Relaxed structures: Os(0001) on WO3(001) (monoclinic tungsten trioxide structure)

The metal film is strained to fit the substrate, and the learned potential PET-MAD placed it. DFT then relaxed the substrate's upper half and the film's two nearest planes, with the rest of the film rigid.

The substrate's slab alone (96 O and 32 W atoms), relaxed in r2SCAN+rVV10:
128
Lattice="7.2767 0 0 0 14.8647 0 0 0 35.301" pbc="T T F"
O 5.544 0.292 5.5
O 2.495 3.862 5.516
O 5.544 7.724 5.5
O 2.495 11.294 5.516
O 0.443 0.199 7.166
W 5.81 0.164 7.158
O 0.349 3.53 7.195
W 2.249 3.606 7.164
O 0.443 7.631 7.166
W 5.81 7.596 7.158
O 0.349 10.962 7.195
W 2.249 11.039 7.164
O 2.436 1.771 7.266
O 6.014 5.604 7.262
O 2.436 9.203 7.266
O 6.014 13.036 7.262
O 5.695 1.956 7.661
O 1.993 5.554 7.687
O 4.001 7.247 7.718
O 5.695 9.389 7.661
O 1.993 12.986 7.687
O 4.001 14.679 7.718
O 4.058 3.915 7.767
O 4.058 11.347 7.767
W 5.916 3.893 7.898
W 2.147 7.356 7.901
W 5.916 11.325 7.898
W 2.147 14.789 7.901
O 1.942 3.378 9.484
O 6.154 7.291 9.467
O 1.942 10.81 9.484
O 6.154 14.724 9.467
O 1.895 0.189 9.588
O 6.216 4.09 9.584
O 1.895 7.621 9.588
O 6.216 11.522 9.584
W 5.929 0.155 11.164
O 4.07 0.284 11.188
O 6.212 1.935 11.239
W 2.243 3.537 11.184
O 4.108 3.466 11.165
O 2.493 5.518 11.187
W 5.929 7.587 11.164
O 4.07 7.716 11.188
O 6.212 9.367 11.239
O 4.108 10.898 11.165
W 2.243 10.969 11.184
O 2.493 12.951 11.187
O 2.046 1.812 11.741
O 5.605 5.664 11.728
W 2.287 7.246 11.736
O 2.046 9.245 11.741
O 5.605 13.096 11.728
W 2.287 14.679 11.736
W 5.888 3.876 11.767
O 0.48 4.001 11.773
O 0.415 7.172 11.783
W 5.888 11.308 11.767
O 0.48 11.433 11.773
O 0.415 14.605 11.783
O 5.633 3.509 13.427
O 2.609 7.055 13.41
O 5.633 10.941 13.427
O 2.609 14.488 13.41
O 5.634 0.377 13.523
O 2.61 3.924 13.506
O 5.634 7.81 13.523
O 2.61 11.356 13.506
O 0.554 0.262 15.145
W 5.955 0.186 15.197
O 2.649 1.77 15.212
O 0.495 3.417 15.172
W 2.374 3.559 15.17
O 6.21 5.611 15.198
W 5.953 7.618 15.198
O 0.552 7.694 15.154
O 2.647 9.202 15.21
O 0.492 10.849 15.163
W 2.368 10.99 15.169
O 6.207 13.044 15.195
O 5.747 1.905 15.749
O 2.029 5.5 15.688
O 4.174 7.135 15.739
O 5.747 9.336 15.75
W 6.014 11.325 15.748
O 2.029 12.932 15.686
O 4.175 14.57 15.744
W 6.019 3.892 15.752
O 4.144 3.969 15.765
W 2.314 7.279 15.766
O 4.141 11.398 15.768
W 2.314 14.711 15.765
O 6.347 7.213 17.341
O 2.032 10.808 17.348
O 6.361 14.652 17.337
O 2.05 3.38 17.351
O 2.084 0.147 17.461
O 6.308 4.031 17.456
O 2.095 7.582 17.463
O 6.315 11.466 17.45
W 6.096 0.029 19.024
W 2.352 3.596 19.035
W 6.093 7.464 19.028
W 2.337 11.031 19.03
O 4.244 0.146 19.178
O 4.2 3.477 19.185
O 2.549 5.478 19.245
O 4.247 7.58 19.202
O 4.197 10.91 19.158
O 2.55 12.905 19.248
O 6.255 1.831 19.271
O 6.258 9.266 19.26
O 2.242 1.828 19.678
O 5.817 5.619 19.667
O 2.246 9.265 19.682
O 5.811 13.052 19.658
W 6.014 3.78 19.788
O 0.628 3.861 19.756
O 0.529 7.196 19.757
W 2.425 7.335 19.773
W 5.995 11.212 19.773
O 0.621 11.292 19.752
O 0.527 14.623 19.764
W 2.426 14.766 19.767
O 5.76 3.54 21.439
O 2.708 7.161 21.426
O 5.74 10.97 21.422
O 2.719 14.597 21.416

The substrate's slab alone (96 O and 32 W atoms), relaxed in r2SCAN+rVV10:
128
Lattice="7.2767 0 0 0 14.8647 0 0 0 35.301" pbc="T T F"
O 5.544 0.292 5.5
O 2.495 3.862 5.516
O 5.544 7.724 5.5
O 2.495 11.294 5.516
O 0.443 0.199 7.166
W 5.81 0.164 7.158
O 0.349 3.53 7.195
W 2.249 3.606 7.164
O 0.443 7.631 7.166
W 5.81 7.596 7.158
O 0.349 10.962 7.195
W 2.249 11.039 7.164
O 2.436 1.771 7.266
O 6.014 5.604 7.262
O 2.436 9.203 7.266
O 6.014 13.036 7.262
O 5.695 1.956 7.661
O 1.993 5.554 7.687
O 4.001 7.247 7.718
O 5.695 9.389 7.661
O 1.993 12.986 7.687
O 4.001 14.679 7.718
O 4.058 3.915 7.767
O 4.058 11.347 7.767
W 5.916 3.893 7.898
W 2.147 7.356 7.901
W 5.916 11.325 7.898
W 2.147 14.789 7.901
O 1.942 3.378 9.484
O 6.154 7.291 9.467
O 1.942 10.81 9.484
O 6.154 14.724 9.467
O 1.895 0.189 9.588
O 6.216 4.09 9.584
O 1.895 7.621 9.588
O 6.216 11.522 9.584
W 5.929 0.155 11.164
O 4.07 0.284 11.188
O 6.212 1.935 11.239
W 2.243 3.537 11.184
O 4.108 3.466 11.165
O 2.493 5.518 11.187
W 5.929 7.587 11.164
O 4.07 7.716 11.188
O 6.212 9.367 11.239
O 4.108 10.898 11.165
W 2.243 10.969 11.184
O 2.493 12.951 11.187
O 2.046 1.812 11.741
O 5.605 5.664 11.728
W 2.287 7.246 11.736
O 2.046 9.245 11.741
O 5.605 13.096 11.728
W 2.287 14.679 11.736
W 5.888 3.876 11.767
O 0.48 4.001 11.773
O 0.415 7.172 11.783
W 5.888 11.308 11.767
O 0.48 11.433 11.773
O 0.415 14.605 11.783
O 5.633 3.509 13.427
O 2.609 7.055 13.41
O 5.633 10.941 13.427
O 2.609 14.488 13.41
O 5.634 0.377 13.523
O 2.61 3.924 13.506
O 5.634 7.81 13.523
O 2.61 11.356 13.506
W 5.958 0.188 15.197
O 0.552 0.26 15.15
O 2.639 1.768 15.204
O 0.488 3.431 15.16
W 2.36 3.556 15.167
O 6.197 5.62 15.189
W 5.958 7.62 15.197
O 0.552 7.692 15.15
O 2.639 9.2 15.204
O 0.488 10.864 15.16
W 2.36 10.988 15.167
O 6.197 13.052 15.189
O 5.752 1.914 15.747
W 6.005 3.897 15.747
O 2.032 5.497 15.695
O 4.174 7.148 15.744
O 5.752 9.347 15.747
W 6.005 11.329 15.747
O 2.032 12.929 15.695
O 4.174 14.581 15.744
O 4.136 3.966 15.768
W 2.316 7.276 15.769
O 4.136 11.398 15.768
W 2.316 14.708 15.769
O 2.029 3.341 17.349
O 6.351 7.241 17.345
O 2.029 10.774 17.349
O 6.351 14.673 17.345
O 6.305 4.06 17.448
O 6.305 11.492 17.448
O 2.091 0.141 17.466
O 2.091 7.573 17.466
W 6.101 0.081 19.031
W 2.331 3.537 19.035
W 6.101 7.514 19.031
W 2.331 10.969 19.035
O 4.246 0.188 19.218
O 6.256 1.882 19.237
O 4.19 3.521 19.162
O 4.246 7.621 19.218
O 6.256 9.314 19.237
O 4.19 10.953 19.162
O 2.552 5.477 19.276
O 2.552 12.909 19.276
O 2.234 1.829 19.67
O 0.621 3.906 19.738
O 5.811 5.665 19.672
O 2.234 9.262 19.67
O 0.621 11.338 19.738
O 5.811 13.097 19.672
W 5.997 3.833 19.767
O 0.527 7.236 19.767
W 2.439 7.266 19.776
W 5.997 11.265 19.767
O 0.527 14.668 19.767
W 2.439 14.698 19.776
O 5.75 3.564 21.413
O 2.704 7.142 21.435
O 5.75 10.996 21.413
O 2.704 14.575 21.435

The strained film alone (68 Os atoms), relaxed in r2SCAN+rVV10:
68
Lattice="7.2767 0 0 0 14.8647 0 0 0 35.301" pbc="T T F"
Os 6.006 0.537 23.667
Os 1.298 1.412 23.667
Os 3.866 2.286 23.667
Os 6.434 3.161 23.667
Os 1.726 4.035 23.667
Os 4.294 4.909 23.667
Os 6.862 5.784 23.667
Os 2.154 6.658 23.667
Os 4.722 7.532 23.667
Os 0.014 8.407 23.667
Os 2.582 9.281 23.667
Os 5.15 10.156 23.667
Os 0.442 11.03 23.667
Os 3.01 11.904 23.667
Os 5.578 12.779 23.667
Os 0.87 13.653 23.667
Os 3.438 14.528 23.667
Os 4.449 0.832 25.767
Os 7.017 1.706 25.767
Os 2.309 2.581 25.767
Os 4.877 3.455 25.767
Os 0.169 4.329 25.767
Os 2.737 5.204 25.767
Os 5.305 6.078 25.767
Os 0.597 6.953 25.767
Os 3.165 7.827 25.767
Os 5.733 8.701 25.767
Os 1.025 9.576 25.767
Os 3.593 10.45 25.767
Os 6.161 11.325 25.767
Os 1.453 12.199 25.767
Os 4.021 13.073 25.767
Os 6.589 13.948 25.767
Os 1.881 14.822 25.767
Os 6.005 0.537 27.926
Os 1.297 1.411 27.926
Os 3.865 2.286 27.926
Os 6.433 3.16 27.926
Os 1.725 4.035 27.926
Os 4.293 4.909 27.926
Os 6.861 5.783 27.926
Os 2.153 6.658 27.926
Os 4.721 7.532 27.926
Os 0.013 8.407 27.926
Os 2.581 9.281 27.926
Os 5.149 10.155 27.926
Os 0.441 11.03 27.926
Os 3.009 11.904 27.926
Os 5.577 12.779 27.926
Os 0.869 13.653 27.926
Os 3.437 14.527 27.926
Os 4.436 0.829 30.082
Os 7.004 1.703 30.082
Os 2.296 2.577 30.082
Os 4.864 3.452 30.082
Os 0.155 4.326 30.082
Os 2.724 5.201 30.082
Os 5.292 6.075 30.082
Os 0.584 6.949 30.082
Os 3.152 7.824 30.082
Os 5.72 8.698 30.082
Os 1.012 9.573 30.082
Os 3.58 10.447 30.082
Os 6.148 11.321 30.082
Os 1.44 12.196 30.082
Os 4.008 13.07 30.082
Os 6.576 13.945 30.082
Os 1.868 14.819 30.082
